Relaxed point defects in Ba2GaSe4 (P21/c)

Each is one defect in a periodic cell, named by the atoms that it adds and removes. Nearby atoms may have rearranged, and its site needn't be the most stable one. Unless it was free, the lattice is the bulk crystal's, which may come from another functional.

Ga in place of one Se atom (Ba32Ga17Se63, charge -1), loosely relaxed in r2SCAN+rVV10:
112
Lattice="0 -12.8757 0 -13.2289 0 0.0012 5.1139 0 -19.9756" pbc="T T T"
Se -0.011 -8.06 -19.695
Se -0.044 -1.622 -19.692
Se 3.594 -11.345 -19.63
Se 3.593 -4.926 -19.623
Ba 3.329 -1.684 -19.283
Ba 3.361 -8.125 -19.188
Ba 0.184 -4.869 -18.952
Ba 0.188 -11.281 -18.932
Ga -5.919 -7.552 -18.054
Ga -3.502 -10.74 -17.967
Ga -3.515 -4.31 -17.998
Ga -6.013 -1.135 -18.034
Se -3.674 -8.321 -17.725
Se -3.77 -1.912 -17.648
Se -5.728 -11.617 -17.452
Se -5.736 -5.178 -17.463
Se -7.912 -1.753 -16.833
Se -7.749 -8.209 -16.679
Se 1.761 -6.927 -16.452
Se 1.742 -2.884 -16.521
Se 1.737 -0.488 -16.514
Se 1.76 -9.324 -16.447
Se -1.896 -4.872 -16.356
Se -1.887 -11.272 -16.305
Ba -8.681 -4.852 -16.062
Ba -8.668 -11.463 -16.033
Ba -1.185 -1.656 -15.612
Ba -1.197 -8.03 -15.425
Ga -5.943 -8.085 -14.694
Ba -4.483 -11.497 -14.185
Ba -4.489 -4.75 -14.204
Ba 3.23 -8.164 -13.652
Ba 3.02 -1.734 -13.687
Se -7.228 -2.957 -13.462
Se -3.662 -1.701 -13.471
Se -7.255 -0.439 -13.455
Se -7.225 -9.997 -13.434
Se -7.293 -6.209 -13.432
Se 2.37 -11.445 -13.327
Se 2.309 -4.973 -13.33
Se -1.8 -5.425 -12.475
Se 0.113 -2.059 -12.471
Se 0.192 -8.454 -12.434
Se -1.736 -11.606 -12.314
Ga -2.395 -7.996 -12.139
Ga 0.367 -4.49 -12.06
Ga 0.533 -10.8 -11.995
Ga -2.021 -1.103 -11.873
Ba -5.779 -8.095 -10.974
Ba -8.814 -11.374 -10.846
Ba -8.875 -4.861 -10.842
Ba -5.719 -1.663 -10.817
Se -5.47 -11.308 -10.273
Se -9.154 -8.126 -10.315
Se -5.514 -4.869 -10.308
Se -9.163 -1.681 -10.236
Se 1.083 -11.207 -9.651
Se 1.003 -4.761 -9.705
Se -2.675 -8.07 -9.633
Se -2.573 -1.592 -9.626
Ba 0.736 -7.978 -9.266
Ba -2.357 -4.872 -9.156
Ba 0.815 -1.552 -9.215
Ba -2.321 -11.212 -9.002
Ga -6.047 -11.73 -8.018
Ga -8.608 -8.477 -7.988
Ga -6.057 -5.298 -8.045
Ga -8.608 -2.048 -7.923
Se -6.366 -7.682 -7.66
Se -8.273 -10.871 -7.501
Se -8.281 -4.451 -7.487
Se -6.38 -1.223 -7.55
Se -10.472 -7.91 -6.686
Se -10.461 -1.482 -6.6
Se -0.798 -9.156 -6.465
Se -0.795 -6.76 -6.518
Se -4.359 -4.732 -6.476
Se -0.812 -2.724 -6.494
Se -0.786 -0.326 -6.489
Se -4.367 -11.179 -6.418
Ba -11.264 -11.152 -6.275
Ba -11.281 -4.735 -6.271
Ba -3.726 -7.956 -5.765
Ba -3.721 -1.534 -5.701
Ba -6.898 -11.187 -4.356
Ba -6.89 -4.756 -4.367
Ba 0.634 -7.93 -3.755
Ba 0.637 -1.497 -3.751
Se -6.217 -7.966 -3.602
Se -6.25 -1.538 -3.581
Se -9.822 -12.351 -3.504
Se -9.831 -9.956 -3.493
Se -9.818 -5.95 -3.496
Se -9.83 -3.557 -3.511
Se -0.227 -11.114 -3.318
Se -0.234 -4.679 -3.31
Se -2.38 -1.211 -2.554
Se -2.354 -7.674 -2.522
Se -4.345 -10.931 -2.287
Se -4.335 -4.49 -2.301
Ga -2.084 -11.693 -1.997
Ga -4.568 -8.529 -1.976
Ga -2.084 -5.282 -1.988
Ga -4.586 -2.089 -1.97
Ba -8.255 -7.996 -1.028
Ba -8.281 -1.552 -0.997
Ba -11.455 -11.164 -0.768
Ba -11.46 -4.718 -0.772
Se -11.676 -7.933 -0.374
Se -11.651 -1.488 -0.413
Se -8.068 -4.788 -0.277
Se -8.058 -11.231 -0.249

Ga in place of one Se atom (Ba32Ga17Se63, charge -3), loosely relaxed in r2SCAN+rVV10:
112
Lattice="0 -12.8757 0 -13.2289 0 0.0012 5.1139 0 -19.9756" pbc="T T T"
Se 0.01 -8.049 -19.709
Se 3.623 -11.343 -19.619
Se 3.621 -4.923 -19.606
Se 0.018 -1.629 -19.63
Ba 3.372 -1.686 -19.266
Ba 3.389 -8.124 -19.204
Ba 0.228 -11.262 -18.956
Ba 0.219 -4.88 -18.949
Ga -5.914 -7.558 -18.08
Ga -3.476 -10.72 -17.991
Ga -3.494 -4.318 -17.982
Ga -6.04 -1.115 -17.98
Se -3.657 -8.304 -17.772
Se -5.71 -11.587 -17.464
Se -5.726 -5.184 -17.492
Se -3.817 -1.94 -17.529
Se -7.939 -1.727 -16.764
Se -7.734 -8.203 -16.662
Se 1.763 -2.877 -16.494
Se 1.753 -0.479 -16.495
Se 1.782 -9.328 -16.448
Se 1.785 -6.931 -16.432
Se -1.864 -11.258 -16.313
Se -1.863 -4.874 -16.339
Ba -8.653 -11.446 -16.061
Ba -8.657 -4.853 -16.077
Ba -1.167 -1.647 -15.655
Ba -1.185 -8.037 -15.464
Ga -5.92 -8.116 -14.706
Ba -4.459 -11.483 -14.22
Ba -4.476 -4.726 -14.248
Ba 3.254 -8.171 -13.653
Ba 3.058 -1.722 -13.688
Se -7.195 -2.939 -13.461
Se -3.646 -1.685 -13.499
Se -7.215 -0.417 -13.452
Se -7.213 -10.032 -13.426
Se -7.253 -6.234 -13.44
Se 2.381 -11.439 -13.322
Se 2.326 -4.969 -13.35
Se 0.203 -8.445 -12.459
Se -1.812 -5.416 -12.471
Se 0.117 -2.068 -12.536
Se -1.742 -11.59 -12.3
Ga -2.382 -7.989 -12.166
Ga 0.373 -4.502 -12.071
Ga 0.539 -10.792 -11.986
Ga -2.005 -1.095 -11.905
Ba -5.756 -8.103 -10.974
Ba -8.861 -4.879 -10.85
Ba -8.818 -11.383 -10.817
Ba -5.699 -1.663 -10.816
Se -9.121 -8.141 -10.339
Se -5.504 -4.873 -10.286
Se -9.137 -1.702 -10.315
Se -5.473 -11.311 -10.23
Se 1.074 -11.205 -9.658
Se -2.654 -8.077 -9.655
Se 0.997 -4.768 -9.739
Se -2.564 -1.6 -9.663
Ba 0.745 -7.983 -9.257
Ba 0.793 -1.56 -9.282
Ba -2.354 -4.88 -9.104
Ba -2.331 -11.215 -8.95
Ga -6.063 -11.734 -7.967
Ga -8.601 -8.478 -7.982
Ga -6.068 -5.313 -8.016
Ga -8.622 -2.059 -7.982
Se -6.339 -7.709 -7.684
Se -6.39 -1.243 -7.556
Se -8.291 -10.879 -7.491
Se -8.298 -4.46 -7.509
Se -10.527 -1.476 -6.781
Se -10.481 -7.886 -6.748
Se -0.762 -9.152 -6.453
Se -0.756 -6.751 -6.514
Se -0.824 -2.739 -6.533
Se -0.795 -0.337 -6.53
Se -4.412 -11.188 -6.351
Se -4.403 -4.737 -6.426
Ba -11.19 -11.188 -6.047
Ba -11.196 -4.684 -6.027
Ba -3.698 -7.957 -5.725
Ba -3.731 -1.538 -5.655
Ba -7.04 -4.668 -4.255
Ba -7.056 -11.224 -4.227
Ba 0.835 -7.919 -3.742
Ba 0.546 -1.491 -3.742
Se -6.164 -7.939 -3.619
Se -6.189 -1.516 -3.506
Se -9.759 -0.2 -3.46
Se -9.83 -9.875 -3.448
Se -9.797 -6.002 -3.444
Se -9.779 -2.842 -3.449
Se -0.244 -11.11 -3.323
Se -0.249 -4.659 -3.316
Se -2.294 -7.68 -2.519
Se -2.383 -1.212 -2.504
Se -4.336 -10.92 -2.296
Se -4.33 -4.515 -2.282
Ga -2.083 -11.685 -1.981
Ga -4.533 -8.507 -1.991
Ga -2.068 -5.293 -1.97
Ga -4.559 -2.119 -1.917
Ba -8.338 -7.981 -1.202
Ba -11.323 -11.219 -0.92
Ba -11.333 -4.689 -0.912
Ba -8.243 -1.546 -0.878
Se -11.713 -7.946 -0.359
Se -11.675 -1.501 -0.309
Se -7.984 -11.218 -0.245
Se -8.008 -4.78 -0.239

Ga in place of one Se atom (Ba32Ga17Se63, charge +2, atomic moments summing to 0.5 μB), loosely relaxed in r2SCAN+rVV10:
112
Lattice="0 -12.8757 0 -13.2289 0 0.0012 5.1139 0 -19.9756" pbc="T T T"
Se -0.076 -8.006 -19.727
Se -0.081 -1.553 -19.713
Se 3.561 -11.323 -19.612
Se 3.609 -4.924 -19.644
Ba 3.226 -8.104 -19.302
Ba 3.278 -1.681 -19.339
Ba 0.194 -4.801 -19.042
Ba 0.148 -11.237 -18.944
Ga -3.509 -4.271 -18.042
Ga -6.082 -1.209 -18.031
Ga -6.031 -7.415 -17.907
Ga -3.62 -10.864 -17.708
Se -3.824 -1.909 -17.566
Se -5.786 -5.063 -17.481
Se -5.829 -11.714 -17.358
Se -8.012 -1.776 -16.854
Se -8.044 -8.17 -16.762
Se 1.712 -9.291 -16.476
Se 1.726 -6.897 -16.501
Se -1.87 -4.906 -16.453
Se 1.708 -2.896 -16.548
Se 1.692 -0.507 -16.517
Se -4.373 -8.458 -16.383
Se -1.851 -11.236 -16.218
Ba -8.803 -11.524 -16.14
Ba -8.748 -4.822 -16.116
Ba -1.17 -1.687 -15.617
Ba -1.127 -7.986 -15.452
Ga -6.457 -8.329 -14.943
Ba -4.418 -4.639 -14.387
Ba -4.436 -11.713 -14.202
Ba 3.225 -8.18 -13.696
Ba 3.046 -1.749 -13.712
Se -6.955 -6.416 -13.616
Se -7.112 -10.107 -13.544
Se -7.192 -2.983 -13.496
Se -7.214 -0.532 -13.497
Se -3.594 -1.772 -13.405
Se 2.433 -11.422 -13.339
Se 2.415 -5.014 -13.343
Se 0.24 -8.51 -12.469
Se -1.748 -5.378 -12.55
Se 0.162 -2.107 -12.479
Se -1.693 -11.647 -12.315
Ga 0.488 -4.509 -12.056
Ga 0.569 -10.896 -11.986
Ga -2.029 -7.736 -11.966
Ga -1.955 -1.142 -11.831
Ba -5.736 -8.147 -10.94
Ba -8.803 -11.435 -10.808
Ba -8.814 -4.887 -10.824
Ba -5.692 -1.713 -10.801
Se -9.093 -8.161 -10.388
Se -5.475 -4.93 -10.351
Se -5.44 -11.343 -10.319
Se -9.148 -1.729 -10.265
Se 1.129 -11.244 -9.665
Se -2.603 -8.084 -9.706
Se 1.025 -4.814 -9.726
Se -2.531 -1.614 -9.602
Ba 0.868 -8.024 -9.233
Ba 0.864 -1.586 -9.184
Ba -2.332 -4.837 -9.094
Ba -2.281 -11.272 -8.992
Ga -6.039 -5.315 -8.073
Ga -6.027 -11.744 -8.048
Ga -8.561 -8.498 -8.027
Ga -8.579 -2.054 -7.937
Se -6.319 -7.708 -7.7
Se -6.35 -1.236 -7.577
Se -8.262 -10.89 -7.545
Se -8.264 -4.466 -7.524
Se -10.391 -7.91 -6.69
Se -0.773 -6.774 -6.587
Se -10.407 -1.469 -6.593
Se -4.352 -11.165 -6.46
Se -0.785 -9.172 -6.524
Se -4.356 -4.732 -6.499
Se -0.789 -2.721 -6.473
Se -0.757 -0.323 -6.502
Ba -11.254 -4.721 -6.262
Ba -11.228 -11.163 -6.221
Ba -3.707 -7.949 -5.738
Ba -3.71 -1.523 -5.691
Ba -6.904 -11.158 -4.424
Ba -6.897 -4.693 -4.399
Ba 0.616 -7.914 -3.809
Se -6.229 -7.93 -3.663
Ba 0.634 -1.474 -3.744
Se -6.289 -1.481 -3.594
Se -9.826 -9.908 -3.452
Se -9.826 -5.929 -3.503
Se -9.835 -3.533 -3.521
Se -9.805 -12.299 -3.396
Se -0.242 -4.674 -3.358
Se -0.236 -11.065 -3.298
Se -2.391 -7.629 -2.553
Se -2.403 -1.156 -2.571
Se -4.383 -10.904 -2.288
Se -4.331 -4.422 -2.348
Ga -2.107 -11.651 -2.003
Ga -4.607 -8.504 -2.018
Ga -2.09 -5.23 -2.021
Ga -4.619 -2.022 -2
Ba -8.216 -7.88 -1.127
Ba -8.292 -1.438 -0.97
Ba -11.485 -4.704 -0.822
Ba -11.513 -11.14 -0.721
Se -11.655 -1.482 -0.406
Se -8.095 -4.702 -0.314
Se -11.454 -7.932 -0.199
Se -8.202 -10.971 -0.005

Ga in place of one Se atom (Ba32Ga17Se63, charge -2, atomic moments summing to 0.5 μB), relaxed in r2SCAN+rVV10:
112
Lattice="0 -12.8757 0 -13.2289 0 0.0012 5.1139 0 -19.9756" pbc="T T T"
Se 0.014 -8.062 -19.669
Se 3.623 -11.344 -19.617
Se 3.631 -4.929 -19.603
Se 0.008 -1.638 -19.627
Ba 3.376 -1.69 -19.273
Ba 3.417 -8.131 -19.195
Ba 0.231 -11.284 -18.968
Ba 0.231 -4.88 -18.967
Ga -5.909 -7.544 -18.1
Ga -3.484 -10.736 -18.01
Ga -3.483 -4.321 -18.003
Ga -6.05 -1.138 -18.003
Se -3.67 -8.32 -17.77
Se -5.716 -11.608 -17.484
Se -5.724 -5.175 -17.52
Se -3.831 -1.954 -17.522
Se -7.94 -1.732 -16.762
Se -7.667 -8.215 -16.622
Se 1.816 -9.337 -16.456
Se 1.761 -2.884 -16.497
Se 1.75 -0.488 -16.494
Se 1.816 -6.942 -16.445
Se -1.859 -4.899 -16.353
Se -1.873 -11.281 -16.328
Ba -8.656 -11.464 -16.085
Ba -8.658 -4.844 -16.111
Ba -1.174 -1.664 -15.673
Ba -1.152 -8.08 -15.631
Ga -5.962 -8.123 -14.618
Ba -4.496 -11.584 -14.286
Ba -4.508 -4.69 -14.324
Ba 3.294 -8.165 -13.678
Ba 3.057 -1.724 -13.7
Se -7.21 -2.948 -13.455
Se -3.65 -1.712 -13.495
Se -7.214 -0.457 -13.462
Se -7.203 -10.047 -13.423
Se -7.249 -6.211 -13.437
Se 2.356 -11.414 -13.318
Se 2.318 -4.979 -13.343
Se 0.193 -8.445 -12.541
Se 0.117 -2.03 -12.529
Se -1.845 -5.275 -12.43
Se -1.79 -11.579 -12.302
Ga 0.491 -10.826 -11.993
Ga -2.107 -7.691 -12.032
Ga 0.416 -4.445 -12.048
Ga -2.027 -1.092 -11.904
Ba -5.796 -8.099 -10.973
Ba -8.818 -11.396 -10.81
Ba -8.851 -4.872 -10.829
Ba -5.697 -1.672 -10.813
Se -9.125 -8.144 -10.347
Se -5.489 -4.887 -10.26
Se -9.132 -1.707 -10.315
Se -5.47 -11.305 -10.232
Se 1.045 -11.201 -9.677
Se -2.639 -8.063 -9.736
Se 0.978 -4.775 -9.73
Se -2.56 -1.587 -9.656
Ba 0.808 -1.559 -9.26
Ba 0.812 -7.99 -9.247
Ba -2.363 -4.824 -9.009
Ba -2.339 -11.236 -8.933
Ga -6.065 -11.735 -7.966
Ga -8.59 -8.494 -7.982
Ga -6.075 -5.331 -7.991
Ga -8.612 -2.061 -7.977
Se -6.321 -7.734 -7.686
Se -6.381 -1.247 -7.56
Se -8.297 -10.891 -7.499
Se -8.298 -4.463 -7.499
Se -10.514 -1.476 -6.77
Se -10.465 -7.887 -6.746
Se -0.787 -9.157 -6.505
Se -0.773 -6.757 -6.547
Se -0.829 -2.737 -6.523
Se -0.8 -0.337 -6.526
Se -4.419 -11.176 -6.351
Se -4.422 -4.745 -6.391
Ba -11.19 -11.2 -6.023
Ba -11.189 -4.677 -5.997
Ba -3.705 -7.957 -5.64
Ba -3.741 -1.533 -5.629
Ba -7.069 -11.226 -4.218
Ba -7.059 -4.663 -4.224
Ba 0.827 -7.923 -3.76
Ba 0.542 -1.492 -3.738
Se -6.182 -7.937 -3.582
Se -9.777 -2.824 -3.457
Se -6.207 -1.513 -3.499
Se -9.768 -0.2 -3.454
Se -9.84 -9.881 -3.444
Se -9.803 -6.021 -3.437
Se -0.259 -11.103 -3.334
Se -0.266 -4.669 -3.335
Se -2.295 -7.691 -2.488
Se -2.391 -1.206 -2.5
Se -4.339 -10.911 -2.293
Se -4.32 -4.507 -2.284
Ga -2.088 -11.677 -1.981
Ga -4.545 -8.506 -1.959
Ga -2.067 -5.298 -1.966
Ga -4.571 -2.114 -1.919
Ba -8.366 -7.988 -1.197
Ba -11.329 -11.231 -0.93
Ba -11.333 -4.693 -0.938
Ba -8.251 -1.546 -0.88
Se -11.722 -7.955 -0.359
Se -7.983 -11.221 -0.26
Se -8.001 -4.781 -0.256
Se -11.673 -1.514 -0.329

Se in place of one Ba atom (Ba31Ga16Se65, charge +2), loosely relaxed in r2SCAN+rVV10:
112
Lattice="0 -12.8757 0 -13.2289 0 0.0012 5.1139 0 -19.9756" pbc="T T T"
Se 3.584 -11.349 -19.663
Se -0.048 -8.075 -19.681
Se -0.044 -1.64 -19.654
Se 3.564 -4.909 -19.602
Ba 3.364 -8.123 -19.226
Ba 3.362 -1.683 -19.187
Ba 0.189 -11.306 -19.039
Ba 0.185 -4.873 -19.009
Ga -3.482 -10.782 -18.034
Ga -6.002 -7.602 -17.967
Ga -3.491 -4.363 -18.014
Ga -6.005 -1.162 -17.944
Se -3.765 -8.394 -17.658
Se -3.777 -1.975 -17.634
Se -5.687 -11.648 -17.452
Se -5.714 -5.214 -17.445
Se -7.829 -8.209 -16.609
Se 1.759 -9.412 -16.473
Se 1.761 -7.015 -16.474
Se -7.83 -1.678 -16.534
Ba -8.709 -11.365 -16.434
Se -1.821 -11.345 -16.412
Se -1.817 -4.909 -16.403
Se 1.771 -2.79 -16.421
Se 1.739 -0.393 -16.4
Ba -8.711 -4.918 -16.255
Ba -1.178 -8.124 -15.72
Ba -1.197 -1.689 -15.675
Ba -4.322 -11.33 -14.342
Ba -4.36 -4.894 -14.317
Se -7.296 -10.114 -13.773
Ba 3.213 -8.105 -13.801
Ba 3.229 -1.746 -13.712
Se -3.654 -8.126 -13.598
Se -7.286 -3.742 -13.472
Se -3.731 -1.635 -13.541
Se -7.327 -6.133 -13.431
Se 2.337 -4.965 -13.325
Se 2.364 -11.396 -12.912
Se -7.737 -12.136 -12.635
Se 0.207 -8.382 -12.494
Se 0.184 -1.966 -12.522
Se -1.806 -11.596 -12.253
Se -1.775 -5.133 -12.302
Ga -2.035 -7.523 -11.957
Ga 0.477 -4.365 -12.016
Ga -2.037 -1.143 -11.929
Ga 0.31 -10.697 -11.821
Ba -5.701 -8.17 -11.068
Se -9.516 -11.321 -10.867
Ba -5.703 -1.623 -10.915
Ba -8.908 -4.872 -10.742
Se -9.119 -8.866 -10.6
Se -9.134 -1.543 -10.407
Se -5.22 -11.286 -10.303
Se -5.507 -4.879 -10.335
Se -2.588 -8.023 -9.713
Se 1.08 -4.734 -9.679
Se -2.555 -1.598 -9.674
Se 1.087 -11.142 -9.565
Ba 0.721 -7.921 -9.216
Ba 0.796 -1.54 -9.22
Ba -2.384 -4.79 -8.987
Ba -2.333 -11.232 -8.887
Ga -6.012 -11.766 -8.139
Ga -8.535 -8.756 -8.059
Ga -6.104 -5.327 -8.09
Ga -8.552 -1.975 -8.011
Se -6.376 -7.767 -7.855
Se -8.322 -11.111 -7.706
Se -6.288 -1.285 -7.697
Se -8.291 -4.398 -7.539
Se -10.348 -7.916 -6.875
Se -10.421 -1.463 -6.701
Se -0.806 -9.138 -6.474
Se -0.795 -6.743 -6.485
Se -4.461 -4.801 -6.454
Se -0.806 -2.739 -6.491
Se -0.789 -0.343 -6.48
Se -4.448 -11.192 -6.422
Ba -11.261 -4.719 -6.266
Ba -11.261 -11.148 -6.215
Ba -3.779 -7.982 -5.689
Ba -3.743 -1.564 -5.629
Ba -6.942 -11.201 -4.359
Ba -6.94 -4.74 -4.313
Ba 0.584 -7.925 -3.693
Ba 0.606 -1.508 -3.71
Se -6.29 -7.965 -3.588
Se -6.285 -1.52 -3.554
Se -9.856 -12.361 -3.491
Se -9.861 -9.963 -3.489
Se -9.866 -5.961 -3.504
Se -9.881 -3.566 -3.502
Se -0.233 -11.119 -3.33
Se -0.244 -4.675 -3.292
Se -2.408 -7.649 -2.515
Se -2.388 -1.231 -2.492
Se -4.341 -10.907 -2.357
Se -4.341 -4.464 -2.332
Ga -2.102 -11.706 -2.042
Ga -4.622 -8.517 -1.973
Ga -2.104 -5.259 -1.993
Ga -4.615 -2.076 -1.946
Ba -8.305 -8.005 -0.99
Ba -8.311 -1.566 -0.971
Ba -11.465 -11.185 -0.764
Ba -11.471 -4.751 -0.753
Se -8.06 -11.238 -0.309
Se -11.709 -7.96 -0.318
Se -8.07 -4.802 -0.299
Se -11.714 -1.526 -0.294

Se in place of one Ba atom (Ba31Ga16Se65, charge +4), loosely relaxed in r2SCAN+rVV10:
112
Lattice="0 -12.8757 0 -13.2289 0 0.0012 5.1139 0 -19.9756" pbc="T T T"
Se 3.585 -11.376 -19.675
Se -0.04 -8.109 -19.7
Se -0.039 -1.665 -19.655
Se 3.572 -4.947 -19.601
Ba 3.32 -8.161 -19.267
Ba 3.357 -1.717 -19.2
Ba 0.203 -11.341 -19.067
Ba 0.18 -4.894 -19.027
Ga -3.437 -10.857 -18.046
Ga -3.478 -4.381 -17.999
Ga -5.831 -7.618 -17.921
Ga -6.002 -1.196 -17.947
Se -3.66 -8.458 -17.625
Se -3.784 -2.006 -17.606
Se -5.667 -11.675 -17.47
Se -5.707 -5.247 -17.395
Ba -8.727 -11.436 -16.508
Se 1.806 -9.422 -16.462
Se -7.68 -8.322 -16.488
Se 1.841 -7.027 -16.522
Se -7.823 -1.676 -16.509
Se -1.766 -11.372 -16.42
Se -1.802 -4.929 -16.393
Se 1.786 -2.807 -16.41
Se 1.75 -0.414 -16.377
Ba -8.707 -4.864 -16.247
Ba -1.113 -8.119 -15.68
Ba -1.186 -1.707 -15.684
Ba -4.303 -11.278 -14.438
Se -7.169 -9.483 -14.334
Ba -4.34 -4.866 -14.308
Ba 3.173 -8.038 -13.771
Ba 3.196 -1.781 -13.671
Se -3.634 -8.134 -13.6
Se -3.752 -1.587 -13.569
Se -7.302 -3.705 -13.47
Se -7.33 -6.095 -13.443
Se 2.314 -4.947 -13.31
Se 2.666 -11.345 -12.923
Se 0.243 -8.417 -12.478
Se 0.151 -1.981 -12.503
Se -1.706 -11.606 -12.274
Se -1.764 -5.193 -12.286
Se -7.146 -11.442 -12.114
Ga 0.459 -4.374 -11.987
Ga 0.456 -10.752 -11.939
Ga -2.032 -7.586 -11.948
Ga -2.066 -1.147 -11.944
Ba -5.744 -8.042 -11.154
Ba -5.784 -1.743 -11.014
Se -9.511 -11.159 -10.661
Ba -8.956 -4.828 -10.741
Se -9.206 -8.679 -10.502
Se -5.48 -11.29 -10.407
Se -9.178 -1.492 -10.38
Se -5.552 -4.888 -10.314
Se -2.651 -8.078 -9.719
Se -2.664 -1.558 -9.695
Se 1.246 -11.168 -9.636
Se 1.05 -4.749 -9.645
Ba 0.697 -7.925 -9.2
Ba 0.775 -1.573 -9.217
Ba -2.415 -4.793 -8.993
Ba -2.277 -11.246 -8.937
Ga -6.266 -11.908 -8.109
Ga -6.14 -5.33 -8.056
Ga -8.57 -8.637 -7.991
Ga -8.641 -2.043 -8.026
Se -6.372 -7.781 -7.877
Se -8.483 -11.063 -7.814
Se -6.348 -1.376 -7.761
Se -8.351 -4.454 -7.525
Se -10.416 -7.94 -6.785
Se -4.571 -11.164 -6.662
Se -10.455 -1.478 -6.672
Se -0.845 -9.207 -6.502
Se -0.837 -6.81 -6.492
Se -0.856 -2.701 -6.5
Se -0.826 -0.306 -6.515
Se -4.482 -4.798 -6.446
Ba -11.317 -4.73 -6.208
Ba -11.324 -11.181 -6.133
Ba -3.808 -7.984 -5.683
Ba -3.784 -1.548 -5.645
Ba -6.937 -11.2 -4.297
Ba -6.96 -4.748 -4.288
Ba 0.583 -7.948 -3.706
Ba 0.604 -1.53 -3.705
Se -6.303 -7.973 -3.591
Se -6.296 -1.522 -3.558
Se -9.839 -12.379 -3.485
Se -9.854 -9.979 -3.468
Se -9.878 -5.993 -3.476
Se -9.895 -3.598 -3.465
Se -0.205 -11.131 -3.322
Se -0.242 -4.7 -3.306
Se -2.403 -7.656 -2.524
Se -2.391 -1.24 -2.512
Se -4.304 -10.905 -2.425
Se -4.338 -4.47 -2.343
Ga -2.083 -11.726 -2.059
Ga -4.617 -8.523 -1.996
Ga -2.106 -5.267 -2.002
Ga -4.618 -2.082 -1.953
Ba -8.302 -8.031 -0.98
Ba -8.315 -1.613 -0.956
Ba -11.448 -11.23 -0.755
Ba -11.483 -4.793 -0.731
Se -8.04 -11.275 -0.328
Se -8.086 -4.841 -0.279
Se -11.72 -1.569 -0.284
Se -11.739 -8.012 -0.177

Se in place of one Ba atom (Ba31Ga16Se65, charge -2), relaxed in r2SCAN+rVV10:
112
Lattice="0 -12.8757 0 -13.2289 0 0.0012 5.1139 0 -19.9756" pbc="T T T"
Se 3.532 -11.346 -19.878
Se -0.023 -8.08 -19.703
Se 3.621 -4.914 -19.657
Se -0.021 -1.646 -19.704
Ba 3.44 -8.175 -19.157
Ba 3.447 -1.628 -19.171
Ba 0.207 -11.311 -19.108
Ba 0.269 -4.875 -18.95
Ga -3.579 -10.862 -18.024
Ga -3.49 -4.326 -18.007
Ga -5.993 -7.615 -17.928
Ga -6.026 -1.121 -17.94
Se -3.749 -1.924 -17.662
Se -3.746 -8.438 -17.64
Se -5.816 -11.613 -17.473
Se -5.688 -5.216 -17.451
Se 1.848 -9.531 -16.61
Se -7.816 -8.218 -16.617
Se -7.803 -1.882 -16.64
Se 1.753 -0.339 -16.616
Se -1.828 -11.392 -16.472
Se 1.745 -6.864 -16.521
Se 1.785 -2.999 -16.527
Se 3.391 -11.462 -16.416
Se -1.829 -4.923 -16.403
Ba -8.745 -4.987 -16.209
Ba -1.127 -8.182 -15.658
Ba -1.145 -1.709 -15.65
Ba -4.449 -11.34 -14.404
Ba -4.367 -4.912 -14.318
Ba 3.235 -8.332 -13.893
Ba 3.27 -1.555 -13.927
Se -3.666 -8.123 -13.563
Se -3.674 -1.692 -13.567
Se -7.273 -12.546 -13.352
Se -7.286 -6.132 -13.44
Se -7.268 -3.731 -13.442
Se -7.269 -10.165 -13.348
Se 2.357 -4.989 -13.29
Se 2.218 -11.422 -13.156
Se 0.2 -8.418 -12.465
Se 0.222 -1.965 -12.515
Se -1.85 -11.579 -12.264
Se -1.766 -5.139 -12.302
Ga -2.01 -7.538 -11.95
Ga 0.505 -4.372 -12.013
Ga -2.01 -1.111 -11.958
Ga 0.4 -10.816 -11.872
Ba -5.745 -8.116 -10.985
Ba -5.738 -1.62 -10.977
Ba -8.918 -4.912 -10.76
Ba -8.917 -11.346 -10.716
Se -9.148 -8.132 -10.296
Se -5.508 -4.854 -10.268
Se -9.136 -1.708 -10.309
Se -5.499 -11.285 -10.204
Se -2.593 -8.013 -9.694
Se -2.582 -1.582 -9.699
Se 1.028 -4.723 -9.642
Se 0.962 -11.152 -9.512
Ba 0.805 -7.939 -9.209
Ba 0.807 -1.523 -9.235
Ba -2.386 -11.221 -8.961
Ba -2.362 -4.78 -9.015
Ga -6.064 -11.742 -7.971
Ga -8.586 -8.489 -7.971
Ga -6.067 -5.318 -8.021
Ga -8.586 -2.063 -7.98
Se -6.33 -7.712 -7.659
Se -6.343 -1.266 -7.641
Se -8.282 -4.456 -7.453
Se -8.289 -10.88 -7.428
Se -10.44 -1.473 -6.657
Se -10.435 -7.904 -6.637
Se -0.836 -9.099 -6.462
Se -0.823 -6.704 -6.504
Se -0.828 -2.767 -6.519
Se -0.816 -0.372 -6.482
Se -4.396 -11.19 -6.362
Se -4.403 -4.753 -6.412
Ba -11.311 -11.156 -6.234
Ba -11.28 -4.719 -6.244
Ba -3.749 -1.554 -5.669
Ba -3.753 -7.962 -5.63
Ba -6.957 -11.182 -4.312
Ba -6.922 -4.734 -4.3
Ba 0.621 -7.929 -3.732
Ba 0.617 -1.518 -3.738
Se -6.3 -7.938 -3.566
Se -6.272 -1.53 -3.568
Se -9.862 -12.378 -3.492
Se -0.216 -11.134 -3.48
Se -9.873 -9.984 -3.474
Se -9.839 -5.934 -3.486
Se -9.857 -3.54 -3.476
Se -0.201 -4.689 -3.306
Se -2.391 -1.251 -2.585
Se -4.35 -10.889 -2.462
Se -2.372 -7.668 -2.51
Se -4.321 -4.505 -2.328
Ga -2.1 -11.704 -2.171
Ga -4.604 -8.518 -1.984
Ga -2.067 -5.274 -2.001
Ga -4.587 -2.112 -1.976
Ba -8.295 -1.573 -0.966
Ba -8.297 -8.008 -0.943
Ba -11.534 -11.188 -0.769
Ba -11.447 -4.741 -0.723
Se -11.658 -1.515 -0.351
Se -8.085 -11.246 -0.323
Se -11.651 -7.954 -0.334
Se -8.034 -4.801 -0.287
